Relaxed point defects in Ba2HfGaO5F (I4mm)

Each is one defect in a periodic cell, named by the atoms that it adds and removes. Nearby atoms may have rearranged, and its site needn't be the most stable one. Unless it was free, the lattice is the bulk crystal's, which may come from another functional.

One interstitial Cu atom (Ba12CuF6Ga6Hf6O30, charge +1), loosely relaxed in r2SCAN:
61
Lattice="8.5558 2.8519 -4.2405 -2.8519 8.5558 -4.2405 2.8519 8.5558 4.2405" pbc="T T T"
O 5.675 11.399 -6.476
Ba 5.646 8.54 -6.409
Ga 5.693 5.702 -4.497
Ga 5.676 11.365 -4.533
O 7.078 4.294 -4.363
O 7.082 7.106 -4.367
O 1.376 10.026 -4.255
O 4.295 10.007 -4.3
O 7.066 10.009 -4.328
O 7.081 12.75 -4.328
O 4.28 12.751 -4.311
Cu 5.672 14.263 -4.284
O 7.075 15.764 -4.321
O 1.361 7.115 -4.23
O 4.297 7.106 -4.24
Hf 8.532 8.614 -4.215
Hf 8.529 14.254 -4.171
Hf 8.532 19.904 -4.22
Hf 2.832 8.6 -4.122
Hf 2.827 14.258 -4.148
Ba 8.546 5.698 -2.638
O 2.87 2.826 -2.176
Ba 5.695 2.853 -2.174
F -0.046 5.723 -2.154
O 8.527 8.549 -2.235
Ba -0.028 8.576 -2.183
O 2.848 8.583 -2.154
Ba 5.686 8.551 -2.167
Ba 8.512 11.423 -2.181
O 2.858 14.247 -2.162
O 8.479 14.26 -2.193
Ba 2.851 5.708 -2.103
F 5.728 5.705 -2.106
F -0.047 11.414 -2.128
Ba 2.842 11.418 -2.145
F 5.675 11.426 -2.074
F 5.676 17.103 -2.064
Ba 5.663 14.263 -1.701
Ga 2.856 2.847 -0.265
Ga 8.528 8.598 -0.296
Ga 2.835 8.562 -0.225
Ga 2.795 14.253 -0.202
O 1.437 1.435 -0.122
O 1.446 4.262 -0.123
O 1.438 7.175 -0.081
O 7.129 7.215 -0.054
O 7.147 9.958 -0.08
O 9.917 9.951 -0.099
O 1.413 12.854 -0.053
O 1.425 15.636 -0.086
O 4.239 4.254 -0.049
O 4.237 7.146 -0.043
O 4.226 9.942 -0.025
O 1.422 9.964 -0.05
O 4.211 12.851 0.011
O 7.149 12.861 -0.006
Hf 5.69 11.364 0.102
Ba 2.83 11.399 2.01
Ba 2.823 5.684 2.053
F 2.822 8.528 2.079
Ba 5.702 8.541 2.089

One interstitial Cu atom (Ba12CuF6Ga6Hf6O30, charge +3), loosely relaxed in r2SCAN:
61
Lattice="8.5558 2.8519 -4.2405 -2.8519 8.5558 -4.2405 2.8519 8.5558 4.2405" pbc="T T T"
Hf 5.689 11.37 -8.422
O 5.739 11.401 -6.459
Ba 5.714 8.568 -6.398
Ga 5.734 11.412 -4.553
Ga 5.677 5.731 -4.477
O 1.408 7.041 -4.376
O 4.309 7.1 -4.351
O 1.388 9.996 -4.406
O 4.306 10 -4.414
O 4.344 12.844 -4.398
O 7.068 4.311 -4.267
O 7.096 7.145 -4.261
Hf 2.858 8.498 -4.263
O 7.096 10.045 -4.298
O 7.153 12.797 -4.333
O 7.155 15.758 -4.323
Hf 8.554 8.633 -4.162
Hf 8.455 14.279 -4.176
Ba 2.859 11.426 -2.753
Ba -0.004 8.57 -2.255
O 2.837 8.58 -2.273
Ba 5.709 8.59 -2.265
O 2.841 14.266 -2.273
O 2.8 2.869 -2.232
Ba 5.728 2.864 -2.246
Ba 2.835 5.708 -2.183
Ba 8.567 5.729 -2.169
F 5.688 5.751 -2.189
O 8.573 8.609 -2.193
Ba 8.573 11.432 -2.173
Ba 5.687 14.262 -2.231
O 8.579 14.267 -2.203
F 5.692 17.09 -2.194
F 0.008 5.707 -2.103
F 0.054 11.427 -2.122
F 5.677 11.438 -2.135
Ba -0.013 2.877 -1.679
Ga 2.853 8.509 -0.355
Ga 2.838 14.343 -0.355
Ga 2.866 2.871 -0.292
Ga 8.561 8.578 -0.265
O 4.26 4.297 -0.175
O 7.202 7.183 -0.104
O 1.447 7.254 -0.075
O 4.282 7.255 -0.129
O 7.105 9.948 -0.086
O 9.913 9.974 -0.068
O 1.594 10.082 -0.105
O 4.112 10.08 -0.124
Cu 2.853 11.426 -0.102
O 1.592 12.77 -0.099
O 4.108 12.774 -0.118
O 7.107 12.908 -0.081
O 1.426 15.598 -0.096
O 1.465 1.453 -0.045
O 1.481 4.296 -0.037
Hf 5.727 5.797 -0.022
Hf 5.803 11.426 0.047
Ba 2.847 5.722 1.997
F 2.856 8.601 2.125
Ba 5.688 8.588 2.052

One interstitial Cu atom (Ba12CuF6Ga6Hf6O30, charge -1), loosely relaxed in r2SCAN:
61
Lattice="8.5558 2.8519 -4.2405 -2.8519 8.5558 -4.2405 2.8519 8.5558 4.2405" pbc="T T T"
Hf 5.69 11.416 -8.436
O 5.752 11.33 -6.463
Ba 5.77 8.52 -6.41
Ga 5.707 11.358 -4.527
Ga 5.677 5.677 -4.446
O 4.298 12.752 -4.431
O 7.103 4.297 -4.312
O 4.279 7.064 -4.319
Hf 2.897 8.581 -4.286
O 1.395 10.022 -4.292
O 4.344 10.004 -4.322
O 7.109 9.969 -4.321
O 7.049 12.734 -4.281
O 6.986 15.619 -4.275
Hf 2.824 14.219 -4.243
O 7.061 7.043 -4.141
Hf 8.571 8.518 -4.128
Hf 8.474 14.218 -4.117
Ga 0.269 6.679 -4.019
Ba 2.86 11.325 -2.421
O 2.778 8.49 -2.286
O 2.798 14.079 -2.348
F 5.959 17.333 -2.257
O 2.812 2.766 -2.231
Ba 5.71 2.861 -2.23
Ba 2.804 5.636 -2.175
F 5.653 5.667 -2.215
Ba 8.537 5.7 -2.179
Ba 5.696 8.495 -2.215
O 8.577 8.53 -2.156
F 5.752 11.306 -2.179
Ba 8.568 11.355 -2.15
Ba 0.062 14.244 -2.151
Ba 5.65 14.174 -2.245
F -0.014 11.445 -2.087
O 8.544 14.21 -2.146
Ba -0.026 8.793 -1.968
F -0.144 5.252 -1.873
O 4.433 15.933 -0.908
O 1.449 15.866 -0.424
Ga 2.844 2.823 -0.289
Ga 2.827 8.545 -0.326
O 4.233 4.197 -0.219
Ga 8.584 8.511 -0.233
O 4.23 9.944 -0.192
O 4.62 12.883 -0.185
Cu 2.844 13.029 -0.179
O 4.203 7.143 -0.143
O 7.107 7.136 -0.124
O 1.416 7.163 -0.115
O 7.221 9.887 -0.097
O 10.016 9.922 -0.144
O 1.455 9.977 -0.076
O 7.254 12.759 -0.054
O 1.434 1.496 -0.034
O 1.491 4.228 -0.007
Hf 5.772 11.317 0.026
O 1.076 12.93 -0.036
Ba 5.628 8.551 1.841
F 2.768 8.595 2.033
Ba 2.834 11.274 2.209

One interstitial Cu atom (Ba12CuF6Ga6Hf6O30, charge -3), loosely relaxed in r2SCAN:
61
Lattice="8.5558 2.8519 -4.2405 -2.8519 8.5558 -4.2405 2.8519 8.5558 4.2405" pbc="T T T"
Hf 5.672 11.413 -8.452
Ba 5.832 8.417 -6.605
O 5.682 11.396 -6.48
F 3.984 9.693 -5.727
O 7.254 15.546 -4.723
Ga 5.634 5.716 -4.525
Ga 5.586 11.285 -4.476
O 7.037 4.302 -4.354
O 7.069 7.028 -4.362
O 7.045 9.929 -4.421
O 4.174 12.661 -4.42
O 4.32 7.128 -4.301
O 7.029 12.72 -4.327
Hf 8.495 8.494 -4.176
Hf 2.921 8.655 -4.162
O 1.395 10.051 -4.23
Hf 8.513 14.129 -4.24
Hf 2.791 14.166 -4.201
O 1.286 7.009 -4.067
O 4.389 10.055 -3.55
Ba 5.531 2.973 -2.357
Cu 5.442 16.929 -2.402
O 2.794 2.801 -2.22
F 5.549 5.645 -2.191
Ba 8.505 5.631 -2.154
Ba 2.773 5.715 -2.226
Ba -0.011 8.467 -2.22
O 8.482 8.51 -2.229
F 0.044 11.223 -2.194
Ba 8.482 11.369 -2.198
O 2.83 14.211 -2.204
O 8.472 14.235 -2.244
F -0.023 5.587 -2.106
O 2.717 8.406 -2.117
Ba 5.678 8.467 -2.067
Ba 2.796 11.375 -2.131
F 5.717 11.594 -2.093
Ba 5.639 14.22 -2.131
O 7.039 6.889 -0.353
O 10.059 10.042 -0.448
Ga 2.826 2.812 -0.268
Ga 8.661 8.525 -0.296
O 7.035 10.09 -0.321
Ga 2.837 14.238 -0.254
Ga 2.803 8.487 -0.24
O 1.447 1.424 -0.135
O 1.396 4.177 -0.065
O 4.135 4.218 -0.131
O 1.424 9.865 -0.07
O 4.182 9.934 -0.092
O 1.457 12.79 -0.065
O 4.169 12.839 -0.074
O 7.072 12.927 -0.065
O 1.41 15.614 -0.104
O 1.392 7.086 -0.006
O 4.195 7.113 -0.026
Hf 5.611 11.387 0.019
Ba 2.833 5.661 2.006
F 2.809 8.647 2.017
Ba 2.813 11.367 2.046
Ba 5.577 8.499 2.126

One interstitial Cu atom (Ba12CuF6Ga6Hf6O30, charge -2, atomic moments summing to 0.8 μB), loosely relaxed in r2SCAN:
61
Lattice="8.5558 2.8519 -4.2405 -2.8519 8.5558 -4.2405 2.8519 8.5558 4.2405" pbc="T T T"
Hf 5.651 11.387 -8.434
Ba 5.842 8.424 -6.577
O 5.673 11.388 -6.466
F 3.942 9.661 -5.734
O 7.193 15.579 -4.649
Ga 5.64 5.709 -4.533
Ga 5.601 11.295 -4.474
O 7.037 4.284 -4.357
O 7.075 7.029 -4.379
O 7.048 9.93 -4.422
O 4.195 12.688 -4.403
O 4.309 7.129 -4.329
O 1.401 10.035 -4.27
O 7.032 12.731 -4.325
Hf 8.503 8.497 -4.182
Hf 8.508 14.147 -4.239
Hf 2.798 14.188 -4.21
O 1.324 7.045 -4.139
Hf 2.927 8.649 -4.135
O 4.377 10.063 -3.556
Cu 5.422 16.923 -2.385
Ba 5.545 3.003 -2.325
O 2.8 2.798 -2.224
Ba 8.509 5.635 -2.172
Ba 2.781 5.708 -2.227
F 5.559 5.667 -2.198
Ba -0.02 8.477 -2.219
O 8.485 8.511 -2.229
F 0.023 11.252 -2.194
Ba 8.498 11.354 -2.198
O 2.838 14.23 -2.214
O 8.475 14.229 -2.248
F -0.004 5.61 -2.126
O 2.73 8.422 -2.134
Ba 5.692 8.471 -2.086
Ba 2.784 11.4 -2.124
F 5.751 11.558 -2.092
Ba 5.647 14.173 -2.149
O 7.07 6.933 -0.358
O 10.01 9.982 -0.361
Ga 2.822 2.813 -0.276
Ga 8.588 8.493 -0.303
O 7.06 10.035 -0.285
Ga 2.843 14.245 -0.264
Ga 2.799 8.495 -0.241
O 1.436 1.408 -0.134
O 1.399 4.18 -0.077
O 4.151 4.228 -0.126
O 1.419 9.878 -0.074
O 4.184 9.931 -0.084
O 1.442 12.801 -0.073
O 4.184 12.837 -0.085
O 7.081 12.91 -0.067
O 1.414 15.616 -0.104
O 1.4 7.094 -0.022
O 4.204 7.128 -0.025
Hf 5.629 11.376 0.021
Ba 2.815 5.647 2.016
F 2.803 8.602 2.041
Ba 2.813 11.362 2.05
Ba 5.554 8.512 2.109

One interstitial Cu atom (Ba12CuF6Ga6Hf6O30, atomic moments summing to 0.8 μB), loosely relaxed in r2SCAN:
61
Lattice="8.5558 2.8519 -4.2405 -2.8519 8.5558 -4.2405 2.8519 8.5558 4.2405" pbc="T T T"
O 5.643 11.435 -6.474
Ba 5.649 8.536 -6.388
O 7.18 4.197 -4.571
O 7.201 7.207 -4.59
Ga 5.714 5.702 -4.463
Ga 5.669 11.374 -4.524
O 4.237 7.187 -4.339
O 4.285 10.033 -4.312
O 7.073 10.029 -4.347
O 1.364 10.052 -4.254
O 7.079 12.744 -4.314
Cu 5.688 14.252 -4.349
O 7.07 15.765 -4.32
O 1.368 7.134 -4.243
O 1.379 12.804 -4.205
O 4.286 12.756 -4.24
Hf 8.523 14.254 -4.152
Hf 8.551 19.872 -4.226
Hf 2.817 8.621 -4.129
Hf 2.819 14.256 -4.068
Ba 8.425 5.707 -2.72
O 2.879 2.841 -2.169
Ba 5.689 2.891 -2.178
F 0.058 5.801 -2.194
Ba 5.679 8.506 -2.185
O 8.499 8.536 -2.242
Ba -0.034 8.598 -2.181
O 2.855 8.587 -2.153
Ba 8.506 11.427 -2.16
O 8.452 14.258 -2.192
Ba 2.886 5.715 -2.117
F -0.064 11.407 -2.107
Ba 2.831 11.415 -2.127
F 5.636 11.352 -2.089
O 2.851 14.246 -2.092
F 5.643 17.17 -2.087
F 5.646 5.666 -1.882
Ba 5.665 14.264 -1.721
Ga 8.518 8.587 -0.29
Ga 2.849 2.86 -0.248
Ga 2.845 8.557 -0.211
Ga 2.811 14.249 -0.159
O 1.451 1.434 -0.104
O 1.469 4.276 -0.107
O 1.471 7.195 -0.087
O 7.131 9.93 -0.077
O 9.913 9.933 -0.099
O 7.091 12.78 -0.11
Hf 0.002 5.797 0.005
O 4.246 7.147 -0.008
O 7.132 7.205 -0.007
O 4.214 9.922 -0.029
O 1.419 9.964 -0.04
O 1.413 12.845 -0.023
O 4.213 12.846 0.016
O 1.447 15.615 -0.047
Hf 5.675 11.347 0.097
Ba 2.827 11.395 2.01
Ba 2.812 5.664 2.073
F 2.898 8.449 2.063
Ba 5.701 8.543 2.109

One interstitial Cu atom (Ba12CuF6Ga6Hf6O30, charge +2, atomic moments summing to 0.9 μB), loosely relaxed in r2SCAN:
61
Lattice="8.5558 2.8519 -4.2405 -2.8519 8.5558 -4.2405 2.8519 8.5558 4.2405" pbc="T T T"
Hf 5.705 11.373 -8.419
O 5.741 11.402 -6.455
Ba 5.725 8.563 -6.413
Ga 5.674 5.726 -4.479
Ga 5.735 11.416 -4.545
O 1.394 7.078 -4.381
O 4.305 7.101 -4.355
O 1.393 10.006 -4.407
O 4.309 10.004 -4.411
O 4.333 12.84 -4.401
O 7.079 4.313 -4.267
O 7.095 7.138 -4.262
Hf 2.853 8.504 -4.261
O 7.101 10.043 -4.299
O 7.134 12.812 -4.329
O 7.135 15.742 -4.322
Hf 8.558 8.629 -4.16
Hf 8.495 14.278 -4.181
Ba 2.86 11.426 -2.729
Ba 5.715 2.865 -2.256
O 2.838 8.575 -2.275
O 2.84 14.272 -2.278
O 2.8 2.872 -2.228
Ba 2.824 5.707 -2.198
F 5.687 5.748 -2.193
Ba 8.575 5.729 -2.151
Ba 0.007 8.578 -2.229
Ba 5.701 8.598 -2.244
O 8.572 8.608 -2.192
F 5.685 11.434 -2.152
Ba 8.575 11.437 -2.183
Ba 5.685 14.256 -2.225
O 8.577 14.27 -2.201
F 5.697 17.094 -2.197
F 0.006 5.709 -2.101
F 0.047 11.426 -2.136
Ba -0.016 2.878 -1.701
Ga 2.866 2.871 -0.29
Ga 2.85 8.528 -0.343
Ga 8.56 8.58 -0.264
Ga 2.845 14.323 -0.347
O 4.255 4.289 -0.172
O 1.46 7.217 -0.083
O 4.261 7.22 -0.133
O 7.184 7.189 -0.112
O 1.535 10.019 -0.102
O 4.171 10.019 -0.126
O 7.127 9.965 -0.084
O 9.931 9.969 -0.064
Cu 2.852 11.426 -0.098
O 1.533 12.833 -0.098
O 4.169 12.835 -0.123
O 7.125 12.893 -0.085
O 1.448 15.633 -0.101
O 1.466 1.462 -0.045
O 1.475 4.285 -0.035
Hf 5.714 5.792 -0.021
Hf 5.762 11.425 0.042
Ba 2.854 5.716 2.02
Ba 5.681 8.592 2.037
F 2.853 8.596 2.129
